Relaxed structures from a DFT study of Co(CH3C(CH2)CH3)(tmeda)Cl adsorbed on Al/Co-terminated CoAl(110)

They can include metastable forms and reference structures, such as a clean host or a free molecule. Learned potentials proposed many of the starting structures, and made any amorphous part.

A slab (Al56C10ClCo57H24N2, net moment 1.2 μB), relaxed in rev-vdW-DF2 with the first 56 atoms held:
150
Lattice="13.9062 0 0 -4.6354 11.472 0 0 0 25" pbc="T T F"
Al 0 0 6
Al 6.953 0 6
Co 4.635 0.819 6
Co 11.589 0.819 6
Al 2.318 1.639 6
Al 9.271 1.639 6
Co 0 2.458 6
Co 6.953 2.458 6
Al 4.635 3.278 6
Al 11.589 3.278 6
Co 2.318 4.097 6
Co 9.271 4.097 6
Al 0 4.917 6
Al 6.953 4.917 6
Co -2.318 5.736 6
Co 4.635 5.736 6
Al 2.318 6.555 6
Al 9.271 6.555 6
Co 0 7.375 6
Co 6.953 7.375 6
Al -2.318 8.194 6
Al 4.635 8.194 6
Co 2.318 9.014 6
Co 9.271 9.014 6
Al 0 9.833 6
Al 6.953 9.833 6
Co -2.318 10.653 6
Co 4.635 10.653 6
Al 3.477 0 8.007
Al 10.43 0 8.007
Co 1.159 0.819 8.007
Co 8.112 0.819 8.007
Al 5.794 1.639 8.007
Al 12.747 1.639 8.007
Co 3.477 2.458 8.007
Co 10.43 2.458 8.007
Al 1.159 3.278 8.007
Al 8.112 3.278 8.007
Co -1.159 4.097 8.007
Co 5.794 4.097 8.007
Al 3.477 4.917 8.007
Al 10.43 4.917 8.007
Co 1.159 5.736 8.007
Co 8.112 5.736 8.007
Al -1.159 6.555 8.007
Al 5.794 6.555 8.007
Co 3.477 7.375 8.007
Co 10.43 7.375 8.007
Al 1.159 8.194 8.007
Al 8.112 8.194 8.007
Co -1.159 9.014 8.007
Co 5.794 9.014 8.007
Al -3.477 9.833 8.007
Al 3.477 9.833 8.007
Co 1.159 10.653 8.007
Co 8.112 10.653 8.007
Al 0.013 -0.001 10.008
Co 4.639 0.823 9.995
Co 11.59 0.839 10.005
Al 2.318 1.635 10.018
Al 9.286 1.635 10.012
Co -0.001 2.461 9.992
Co 6.952 2.454 10.001
Al 4.636 3.281 10.04
Al 11.593 3.274 10.044
Co 2.321 4.091 9.997
Co 9.278 4.096 9.989
Al 0.006 4.913 10.01
Al 6.943 4.92 10.014
Co 4.631 5.727 9.995
Co 11.586 5.736 9.995
Al 2.312 6.551 10.014
Al 9.262 6.555 10.021
Co 0.004 7.373 9.98
Co 6.95 7.358 9.989
Al -2.311 8.203 10.02
Al 4.617 8.201 10
Co 2.31 9.016 9.998
Co 9.293 9.013 10.009
Al 0 9.837 10.008
Al 6.963 9.827 9.997
Co -2.321 10.648 10.004
Co 4.622 10.663 9.998
Al 2.315 11.468 10.04
Co 1.159 0.786 11.945
Co 1.157 5.723 11.944
Co 3.453 7.381 11.934
Co 10.423 7.393 11.937
Co -1.143 9.034 11.934
Co 5.781 9.001 11.916
Co 8.165 10.647 11.92
Co 8.174 0.825 12.007
Co 3.469 2.451 11.954
Al 8.099 3.256 11.953
Co -1.121 4.101 11.95
Co 5.823 4.13 12.013
Al 10.47 4.917 12.039
Co 8.076 5.7 12.01
Al 5.726 6.627 12.042
Al 8.079 8.211 12.03
Co 1.138 10.636 11.954
Al 5.87 11.369 12.02
Al 5.781 1.627 12.094
Al 12.775 1.629 12.111
Co 10.405 2.389 12.098
Al 1.169 3.255 12.133
Al 3.469 4.918 12.128
Al -1.134 6.579 12.069
Al 1.15 8.184 12.14
Al 3.47 9.829 12.14
Al -1.17 11.469 12.122
Al -3.456 9.816 12.422
H 8.308 1.261 13.639
H 10.247 1.644 13.587
C 9.154 2.114 13.724
H 10.378 6.983 13.703
Co 9.159 4.087 13.91
Cl 7.005 5.062 13.966
H 8.866 7.322 14.624
H -1.87 5.489 14.696
C 9.934 7.093 14.735
H 8.223 9.271 14.918
N -3.571 9.567 14.861
H 8.754 10.955 14.889
H 1.78 0.079 14.969
H -1.591 10.293 15.038
C 9.13 2.508 15.142
H 6.95 2.464 15.24
H -2.124 8.102 15.205
N 10.027 5.736 15.324
C 8.984 9.962 15.301
H 11.287 2.294 15.416
C -3.2 8.234 15.401
C -2.605 10.559 15.373
C 11.438 5.4 15.615
C 7.825 2.29 15.883
C 10.347 2.144 15.969
H 11.503 4.367 15.966
H 10.293 1.073 16.253
H 7.768 1.25 16.261
H 8.181 5.903 16.344
H -2.045 6.062 16.392
H 8.93 9.996 16.408
H 10.558 8.242 16.501
H -2.631 10.598 16.479
C 9.231 5.676 16.569
H 7.741 2.955 16.757
H 10.395 2.712 16.912
H 9.293 4.665 16.987
H 9.604 6.391 17.326

A slab (Al56C10ClCo57H24N2, net moment 2.8 μB), relaxed in rev-vdW-DF2 with the first 56 atoms held:
150
Lattice="13.9062 0 0 -4.6354 11.472 0 0 0 25" pbc="T T F"
Al 0 0 6
Al 6.953 0 6
Co 4.635 0.819 6
Co 11.589 0.819 6
Al 2.318 1.639 6
Al 9.271 1.639 6
Co 0 2.458 6
Co 6.953 2.458 6
Al 4.635 3.278 6
Al 11.589 3.278 6
Co 2.318 4.097 6
Co 9.271 4.097 6
Al 0 4.917 6
Al 6.953 4.917 6
Co -2.318 5.736 6
Co 4.635 5.736 6
Al 2.318 6.555 6
Al 9.271 6.555 6
Co 0 7.375 6
Co 6.953 7.375 6
Al -2.318 8.194 6
Al 4.635 8.194 6
Co 2.318 9.014 6
Co 9.271 9.014 6
Al 0 9.833 6
Al 6.953 9.833 6
Co -2.318 10.653 6
Co 4.635 10.653 6
Al 3.477 0 8.007
Al 10.43 0 8.007
Co 1.159 0.819 8.007
Co 8.112 0.819 8.007
Al 5.794 1.639 8.007
Al 12.747 1.639 8.007
Co 3.477 2.458 8.007
Co 10.43 2.458 8.007
Al 1.159 3.278 8.007
Al 8.112 3.278 8.007
Co -1.159 4.097 8.007
Co 5.794 4.097 8.007
Al 3.477 4.917 8.007
Al 10.43 4.917 8.007
Co 1.159 5.736 8.007
Co 8.112 5.736 8.007
Al -1.159 6.555 8.007
Al 5.794 6.555 8.007
Co 3.477 7.375 8.007
Co 10.43 7.375 8.007
Al 1.159 8.194 8.007
Al 8.112 8.194 8.007
Co -1.159 9.014 8.007
Co 5.794 9.014 8.007
Al -3.477 9.833 8.007
Al 3.477 9.833 8.007
Co 1.159 10.653 8.007
Co 8.112 10.653 8.007
Al 13.898 0.006 10.005
Co 4.645 0.798 10.006
Co 11.581 0.816 9.99
Al 2.311 1.644 10.006
Al 9.274 1.643 10.012
Co 0.005 2.465 10.007
Co 6.96 2.462 9.98
Al 4.635 3.289 10.002
Al 11.585 3.273 10.005
Co 2.308 4.091 10.008
Co 9.27 4.1 9.992
Al 0.003 4.903 10.006
Al 6.958 4.924 10.012
Co 4.643 5.739 9.992
Co 11.579 5.737 9.974
Al 2.325 6.547 10
Al 9.268 6.557 10.015
Co -0.013 7.392 9.998
Co 6.956 7.381 9.996
Al -2.316 8.198 10.036
Al 4.642 8.194 10.01
Co 2.31 9.027 10.006
Co 9.272 9.012 9.987
Al 6.952 9.835 10.011
Co -2.304 10.631 10.01
Co 4.632 10.657 9.991
Al 2.314 11.468 10.036
Al 0.001 9.832 10.091
Co 8.127 0.84 11.93
Co 1.136 0.855 11.918
Co 3.453 2.495 11.909
Co 10.43 2.463 11.939
Co -1.165 4.071 11.924
Co 5.801 4.118 11.931
Co 1.162 5.726 11.916
Co 8.114 5.746 11.943
Co 3.48 7.373 11.924
Co 10.418 7.37 11.941
Co 5.802 9.021 11.94
Co 8.096 10.659 11.937
Al 5.794 1.692 12.028
Al -1.152 6.475 12.004
Al 1.187 8.155 12.037
Al 3.444 0.041 12.053
Al 10.433 0.009 12.134
Al 12.736 1.635 12.109
Al 8.116 3.295 12.132
Al 3.478 4.927 12.117
Al 10.429 4.91 12.132
Al 5.796 6.566 12.136
Al 8.107 8.202 12.136
Al 3.515 9.811 12.086
Al -3.53 9.872 12.059
Co 1.176 10.711 12.111
Co -1.215 9.012 12.177
Al 1.137 3.297 12.441
H -1.784 8.167 13.538
H 2.313 1.288 14.162
C -0.948 8.678 14.237
H 4.791 2.304 14.313
Cl 1.736 10.407 14.332
Co -0.57 10.597 14.284
H -0.072 8.035 14.405
H -3.471 9.874 14.681
H -0.052 5.206 14.767
H -1.065 3.114 14.919
N 1.021 3.395 14.894
H 1.714 5.397 14.869
H -0.129 1.609 15.018
H 3.08 3.505 15.13
C 2.488 1.42 15.246
C 0.858 4.818 15.246
H 5.895 1.32 15.325
C 4.928 1.84 15.301
C -0.167 2.653 15.356
C -1.54 9.167 15.447
C 2.259 2.9 15.544
N 3.844 0.861 15.556
C -3.025 9.409 15.573
H 10.354 8.449 15.741
H 1.76 0.788 15.771
H 4.933 2.64 16.064
H 0.782 4.942 16.344
H -3.26 10.054 16.436
H -0.243 2.683 16.461
H 2.205 3.104 16.635
H 0.206 8.631 16.638
C -0.89 8.668 16.724
H -1.247 7.641 16.934
C 3.928 0.495 16.988
H -1.532 11.298 17.25
H 0.247 11.458 17.175
H 3.877 1.397 17.625
H -1.152 9.273 17.603

A slab (Al56C10ClCo57H24N2, net moment 1.4 μB), relaxed in rev-vdW-DF2 with the first 56 atoms held:
150
Lattice="13.9062 0 0 -4.6354 11.472 0 0 0 25" pbc="T T F"
Al 0 0 6
Al 6.953 0 6
Co 4.635 0.819 6
Co 11.589 0.819 6
Al 2.318 1.639 6
Al 9.271 1.639 6
Co 0 2.458 6
Co 6.953 2.458 6
Al 4.635 3.278 6
Al 11.589 3.278 6
Co 2.318 4.097 6
Co 9.271 4.097 6
Al 0 4.917 6
Al 6.953 4.917 6
Co -2.318 5.736 6
Co 4.635 5.736 6
Al 2.318 6.555 6
Al 9.271 6.555 6
Co 0 7.375 6
Co 6.953 7.375 6
Al -2.318 8.194 6
Al 4.635 8.194 6
Co 2.318 9.014 6
Co 9.271 9.014 6
Al 0 9.833 6
Al 6.953 9.833 6
Co -2.318 10.653 6
Co 4.635 10.653 6
Al 3.477 0 8.007
Al 10.43 0 8.007
Co 1.159 0.819 8.007
Co 8.112 0.819 8.007
Al 5.794 1.639 8.007
Al 12.747 1.639 8.007
Co 3.477 2.458 8.007
Co 10.43 2.458 8.007
Al 1.159 3.278 8.007
Al 8.112 3.278 8.007
Co -1.159 4.097 8.007
Co 5.794 4.097 8.007
Al 3.477 4.917 8.007
Al 10.43 4.917 8.007
Co 1.159 5.736 8.007
Co 8.112 5.736 8.007
Al -1.159 6.555 8.007
Al 5.794 6.555 8.007
Co 3.477 7.375 8.007
Co 10.43 7.375 8.007
Al 1.159 8.194 8.007
Al 8.112 8.194 8.007
Co -1.159 9.014 8.007
Co 5.794 9.014 8.007
Al -3.477 9.833 8.007
Al 3.477 9.833 8.007
Co 1.159 10.653 8.007
Co 8.112 10.653 8.007
Al 6.954 0.002 10.045
Co 4.643 0.818 9.997
Co 11.589 0.803 9.984
Al 2.333 1.634 10.003
Al 9.273 1.649 10.02
Co 6.964 2.441 10.012
Co 0.001 2.462 9.975
Al 4.643 3.276 10.006
Al 11.585 3.282 10.014
Co 2.317 4.115 9.981
Co 9.279 4.097 9.99
Al 0.011 4.93 10.035
Al 6.949 4.921 10.013
Co -2.315 5.731 9.989
Co 4.628 5.739 9.987
Al 9.27 6.556 10.006
Co 0.007 7.367 10.002
Co 6.95 7.377 9.987
Al -2.323 8.202 10.013
Al 4.627 8.185 10.002
Co 2.31 9.009 9.979
Co 9.258 9.034 10.017
Al -0.003 9.839 10.009
Al 6.956 9.828 10.038
Co -2.324 10.658 9.999
Co 4.628 10.661 10.004
Al 9.266 11.465 10.043
Al 2.303 6.55 10.065
Co 1.19 0.834 11.938
Co 3.499 2.47 11.932
Co -1.163 4.112 11.942
Co 5.779 4.091 11.935
Co 8.116 5.751 11.934
Co 10.41 7.387 11.931
Co -1.152 9.028 11.937
Co 5.748 8.976 11.92
Co 1.131 10.638 11.948
Co 8.148 0.892 12.04
Al 12.76 1.661 11.988
Co 10.446 2.476 11.969
Al 1.206 3.266 11.982
Co 3.499 7.382 11.956
Al 5.757 11.452 12.024
Al 3.483 0.013 12.14
Al 5.794 1.636 12.139
Al 8.094 3.336 12.066
Al 3.487 4.918 12.074
Al 10.417 4.931 12.116
Al 5.801 6.534 12.136
Al -1.204 6.59 12.051
Al 1.16 8.196 12.087
Al 8.109 8.168 12.084
Al -3.468 9.833 12.117
Al 3.437 9.815 12.055
Co 8.049 10.668 12.104
Co 1.108 5.707 12.151
H 8.297 1.032 13.716
H -0.836 3.621 13.745
Co 11.299 1.109 13.975
C 9.323 0.564 14.059
H 0.8 1.387 14.128
Cl 7.515 10.386 14.321
H 4.567 10.964 14.273
H 9.197 3.301 14.539
N 0.956 5.538 14.577
H 1.514 3.531 14.697
H -1.055 6.236 14.747
H 2.537 6.951 14.67
H 3.05 5.248 14.795
H 0.193 7.496 14.834
C -0.652 3.569 14.853
C 0.726 4.17 15.129
C 2.278 5.971 15.093
C -0.052 6.468 15.13
C 0.388 1.33 15.152
C 9.751 1.309 15.241
N -0.843 2.148 15.269
H -1.461 4.152 15.314
H 0.132 0.283 15.355
C 9.249 2.716 15.468
H 1.166 1.659 15.865
H 8.235 2.69 15.915
H 9.888 3.274 16.171
H 0.902 4.213 16.225
H 2.254 6.033 16.2
H -0.064 6.405 16.238
H 5.635 10.982 16.373
C 9.782 0.484 16.518
C 12.671 2.106 16.694
H 8.741 0.293 16.842
H 11.75 2.679 16.848
H 12.504 1.062 16.985
H 10.276 1.01 17.346
H -0.439 2.524 17.339

A slab (Al56C10ClCo57H24N2, net moment 2.5 μB), relaxed in rev-vdW-DF2 with the first 56 atoms held:
150
Lattice="13.9062 0 0 -4.6354 11.472 0 0 0 25" pbc="T T F"
Al 0 0 6
Al 6.953 0 6
Co 4.635 0.819 6
Co 11.589 0.819 6
Al 2.318 1.639 6
Al 9.271 1.639 6
Co 0 2.458 6
Co 6.953 2.458 6
Al 4.635 3.278 6
Al 11.589 3.278 6
Co 2.318 4.097 6
Co 9.271 4.097 6
Al 0 4.917 6
Al 6.953 4.917 6
Co -2.318 5.736 6
Co 4.635 5.736 6
Al 2.318 6.555 6
Al 9.271 6.555 6
Co 0 7.375 6
Co 6.953 7.375 6
Al -2.318 8.194 6
Al 4.635 8.194 6
Co 2.318 9.014 6
Co 9.271 9.014 6
Al 0 9.833 6
Al 6.953 9.833 6
Co -2.318 10.653 6
Co 4.635 10.653 6
Al 3.477 0 8.007
Al 10.43 0 8.007
Co 1.159 0.819 8.007
Co 8.112 0.819 8.007
Al 5.794 1.639 8.007
Al 12.747 1.639 8.007
Co 3.477 2.458 8.007
Co 10.43 2.458 8.007
Al 1.159 3.278 8.007
Al 8.112 3.278 8.007
Co -1.159 4.097 8.007
Co 5.794 4.097 8.007
Al 3.477 4.917 8.007
Al 10.43 4.917 8.007
Co 1.159 5.736 8.007
Co 8.112 5.736 8.007
Al -1.159 6.555 8.007
Al 5.794 6.555 8.007
Co 3.477 7.375 8.007
Co 10.43 7.375 8.007
Al 1.159 8.194 8.007
Al 8.112 8.194 8.007
Co -1.159 9.014 8.007
Co 5.794 9.014 8.007
Al -3.477 9.833 8.007
Al 3.477 9.833 8.007
Co 1.159 10.653 8.007
Co 8.112 10.653 8.007
Al 6.95 -0.001 10.007
Co 4.629 0.816 10.006
Co 11.568 0.832 10.002
Al 2.33 1.639 10.008
Al 9.274 1.641 10.041
Co -0.01 2.467 10.006
Co 6.955 2.455 9.977
Al 4.639 3.279 9.997
Co 2.32 4.11 9.971
Co 9.285 4.078 10.008
Al -0.005 4.916 10.04
Al 6.945 4.922 10.006
Co -2.304 5.719 10.007
Co 4.631 5.735 9.992
Al 2.322 6.562 10.011
Al 9.269 6.558 10.009
Co 0.004 7.372 9.988
Co 6.951 7.371 9.993
Al -2.316 8.2 10.008
Al 4.635 8.192 10.014
Co 2.32 9.015 9.988
Co 9.268 9.008 9.988
Al 0.003 9.839 10.019
Al 6.948 9.82 10.004
Co -2.304 10.667 10.019
Co 4.631 10.655 9.986
Al -4.631 11.459 10.007
Al 11.587 3.276 10.09
Co 1.19 0.807 11.936
Co 8.098 0.804 11.938
Co 3.502 2.471 11.914
Co 5.77 4.098 11.932
Co 8.109 5.734 11.928
Co 1.181 5.761 11.933
Co 3.48 7.377 11.942
Co 10.435 7.372 11.932
Co -1.155 9.033 11.937
Co 5.796 8.994 11.94
Co 8.104 10.604 11.922
Co 1.162 10.668 11.937
Al 12.758 1.566 12.008
Al 1.219 3.287 12.011
Al 8.042 3.308 12.028
Al 5.798 1.639 12.096
Co -1.102 4.091 12.118
Al 3.484 4.926 12.132
Al 10.416 4.954 12.059
Al 5.793 6.548 12.138
Al -1.162 6.601 12.09
Al 1.165 8.215 12.115
Al 8.112 8.174 12.141
Al -3.471 9.806 12.08
Al 3.474 9.822 12.127
Al 5.798 11.415 12.067
Co 10.414 2.416 12.189
Al 3.497 0.01 12.399
H 9.424 2.304 13.557
H 0.758 0.661 13.717
Co 12.149 2.204 14.28
C 10.275 2.743 14.277
Cl -0.887 4.334 14.394
H 10.132 3.806 14.518
H 5.671 11.272 14.642
C 1.043 1.033 14.744
H 1.475 2.037 14.659
H 3.547 2.283 14.732
N 3.407 0.155 14.758
H 0.596 10.566 14.846
H 5.083 1.424 14.925
H -0.86 9.547 14.914
H 8.306 10.737 14.859
H -2.937 10.469 15.058
H 8.77 0.498 15.174
C 4.023 1.417 15.214
C 2.037 0.016 15.31
C -0.42 10.494 15.259
C 9.855 0.467 15.392
C 10.425 1.872 15.404
N -0.255 1.168 15.467
C 8.472 11.297 15.792
H 3.951 1.508 16.315
H 7.518 11.416 16.312
H 2.101 0.083 16.415
H -0.377 10.509 16.366
H 9.155 10.73 16.448
H 5.344 11.45 16.37
H 0.352 2.933 16.461
C -0.032 1.937 16.715
C 10.375 2.529 16.768
H 10.831 3.529 16.765
H 9.319 2.64 17.085
H 12.923 2.05 17.245
H 0.682 1.423 17.382
H 10.863 1.916 17.542
